Relaxed surfaces of MgTi4Co5 (R-3m)

Miller indices refer to the conventional cell with roughly a = 4.1 Å, c = 25.5 Å. A slab's termination, or an adsorbate's site, needn't be the most stable one. Unless it was free, the lattice is the bulk crystal's, which may come from another functional.

A (0001) slab (10 Co, 2 Mg and 8 Ti atoms, net moment 2.5 μB), relaxed in PBEsol with the first 9 atoms held:
20
Lattice="4.1609 0 0 -2.0805 3.6035 0 0 0 30.73" pbc="T T F"
Co 2.08 1.201 11.598
Ti 0 0 12.46
Co 0 2.402 13.217
Ti 2.08 1.201 14.209
Co 0 0 14.884
Mg 0 2.402 15.846
Co 2.08 1.201 16.807
Ti 0 0 17.482
Co 0 2.402 18.475
Mg 0 0 7.225
Co 0 2.402 8.498
Ti 2.08 1.201 8.94
Co 0 0 10.006
Ti 0 2.402 10.724
Ti 2.08 1.201 19.258
Co 0 0 20.093
Ti 0 2.402 20.974
Co 2.08 1.201 21.782
Ti 0 0 22.674
Co 0 2.402 23.091

A (0001) slab (20 Co, 4 Mg and 16 Ti atoms, net moment 2.8 μB), relaxed in PBEsol:
40
Lattice="4.1609 0 0 0 7.2069 0 0 0 31.6916" pbc="T T F"
Mg 0 7.2 7.254
Co 2.08 6.044 8.519
Co 0 2.357 8.577
Ti 2.08 1.21 9
Ti 0 4.802 8.964
Co 2.08 3.627 9.991
Co 0 7.185 10.041
Ti 0 2.408 10.727
Ti 2.08 6.002 10.726
Co 2.08 1.201 11.645
Co 0 4.809 11.635
Ti 2.08 3.607 12.436
Ti 0 7.206 12.452
Co 0 2.406 13.242
Co 2.08 6.004 13.241
Ti 2.08 1.205 14.205
Ti 0 4.802 14.204
Co 0 0.001 14.878
Co 2.08 3.604 14.872
Mg 0 2.403 15.847
Mg 2.08 6.005 15.845
Co 2.08 1.2 16.814
Co 0 4.804 16.819
Ti 2.08 3.606 17.487
Ti 0 7.203 17.487
Co 2.08 6.002 18.45
Co 0 2.404 18.451
Ti 2.08 1.202 19.24
Ti 0 4.801 19.256
Co 0 0.001 20.047
Co 2.08 3.599 20.056
Ti 0 2.406 20.966
Ti 2.08 6 20.964
Co 2.08 1.223 21.651
Co 0 4.781 21.701
Ti 2.08 3.606 22.728
Ti 0 7.198 22.691
Co 2.08 6.051 23.115
Co 0 2.364 23.173
Mg 2.08 1.208 24.437

A (11-20) slab (25 Co, 5 Mg and 20 Ti atoms), relaxed in PBEsol:
50
Lattice="7.2069 0 0 2.4023 8.4958 0 0 0 23.0218" pbc="T T F"
Mg 0 0 6.984
Ti 2.405 3.379 7.3
Ti 7.204 5.117 7.3
Ti 4.799 1.649 7.411
Ti 4.811 6.847 7.411
Co 2.462 0.985 7.545
Co 7.147 7.51 7.545
Co 7.243 2.673 7.601
Co 4.805 4.248 7.605
Co 2.367 5.823 7.601
Co 5.977 0.947 9.421
Ti 1.181 1.622 9.387
Ti 6.016 3.412 9.433
Ti 3.593 5.084 9.433
Ti 8.428 6.873 9.387
Co 3.632 7.549 9.421
Mg 3.603 0 9.505
Co 3.586 2.602 9.452
Co 1.201 4.248 9.451
Co 6.024 5.894 9.452
Mg 0 0 11.511
Co 2.391 0.974 11.511
Ti 4.819 1.65 11.511
Co 7.209 2.634 11.511
Ti 2.383 3.37 11.511
Co 4.805 4.248 11.511
Ti 7.226 5.125 11.511
Co 2.401 5.862 11.511
Ti 4.79 6.846 11.511
Co 7.218 7.522 11.511
Mg 3.603 0 13.517
Co 5.977 0.947 13.601
Ti 1.181 1.622 13.635
Co 3.586 2.602 13.57
Ti 6.016 3.412 13.589
Co 1.201 4.248 13.571
Ti 3.593 5.084 13.589
Co 6.024 5.894 13.57
Ti 8.428 6.873 13.635
Co 3.632 7.549 13.601
Co 7.243 2.673 15.421
Co 4.805 4.248 15.416
Co 2.367 5.823 15.421
Co 2.462 0.985 15.477
Co 7.147 7.51 15.477
Ti 4.799 1.649 15.611
Ti 4.811 6.847 15.611
Ti 2.405 3.379 15.722
Ti 7.204 5.117 15.722
Mg 0 0 16.037

A (1 0 -1 10) slab (25 Co, 5 Mg and 20 Ti atoms), relaxed in PBEsol:
50
Lattice="4.1609 0 0 0 14.7124 0 0 0 23.2063" pbc="T T F"
Mg 2.08 8.796 7.067
Ti 2.08 2.914 7.415
Ti 2.08 14.701 7.382
Ti 2.08 5.855 7.46
Co 0 10.369 7.604
Ti 2.08 11.772 7.55
Co 0 13.34 7.629
Co 0 1.474 7.697
Co 0 4.379 7.713
Co 0 7.171 7.679
Ti 0 8.863 9.357
Co 2.08 13.327 9.436
Co 2.08 1.552 9.47
Ti 0 2.944 9.548
Ti 0 14.689 9.548
Co 2.08 4.406 9.576
Ti 0 5.897 9.552
Co 2.08 7.291 9.585
Co 2.08 10.218 9.555
Mg 0 11.781 9.584
Co 0 1.543 11.522
Ti 2.08 8.828 11.545
Ti 2.08 11.803 11.541
Mg 2.08 0.003 11.603
Co 0 4.483 11.58
Co 0 7.359 11.603
Co 0 10.235 11.626
Ti 2.08 2.915 11.665
Ti 2.08 5.89 11.661
Co 0 13.175 11.684
Mg 0 2.937 13.622
Co 2.08 7.427 13.621
Co 2.08 10.312 13.63
Ti 0 0.029 13.658
Co 2.08 4.5 13.651
Ti 0 8.821 13.654
Ti 0 11.773 13.658
Co 2.08 13.166 13.736
Co 2.08 1.391 13.77
Ti 0 5.854 13.849
Co 0 7.547 15.528
Co 0 10.339 15.493
Co 0 13.244 15.509
Co 0 1.378 15.577
Co 0 4.349 15.602
Ti 2.08 2.946 15.656
Ti 2.08 8.863 15.746
Ti 2.08 0.017 15.824
Ti 2.08 11.804 15.791
Mg 2.08 5.921 16.139

A (10-14) slab (20 Co, 4 Mg and 16 Ti atoms, net moment 1.1 μB), relaxed in PBEsol:
40
Lattice="4.1609 0 0 0 9.7603 0 0 0 27.7949" pbc="T T F"
Co 0 0.337 7.867
Ti 2.08 1.727 8.075
Ti 0 7.881 8.662
Co 0 2.911 8.76
Mg 2.08 4.618 8.804
Co 2.08 9.198 9.305
Ti 0 0.864 9.918
Co 0 5.878 9.891
Co 2.08 2.182 10.494
Ti 2.08 7.005 10.489
Ti 0 3.643 10.949
Co 0 8.436 11.055
Co 2.08 4.759 11.725
Ti 2.08 9.738 11.723
Co 0 1.326 12.427
Mg 0 6.199 12.362
Ti 2.08 2.676 12.928
Co 2.08 7.652 12.912
Co 0 3.918 13.611
Ti 0 8.834 13.632
Co 2.08 0.521 14.184
Ti 2.08 5.365 14.163
Ti 0 1.762 14.867
Co 0 6.547 14.883
Co 2.08 3.113 15.368
Mg 2.08 8 15.433
Ti 0 4.461 16.072
Co 0 9.44 16.07
Co 2.08 5.763 16.74
Ti 2.08 0.796 16.846
Co 0 2.257 17.301
Ti 0 7.194 17.306
Ti 2.08 3.575 17.877
Co 2.08 8.321 17.904
Co 0 5.001 18.49
Co 2.08 1.527 19.035
Mg 0 9.582 18.991
Ti 2.08 6.318 19.132
Ti 0 2.711 19.72
Co 2.08 4.102 19.928
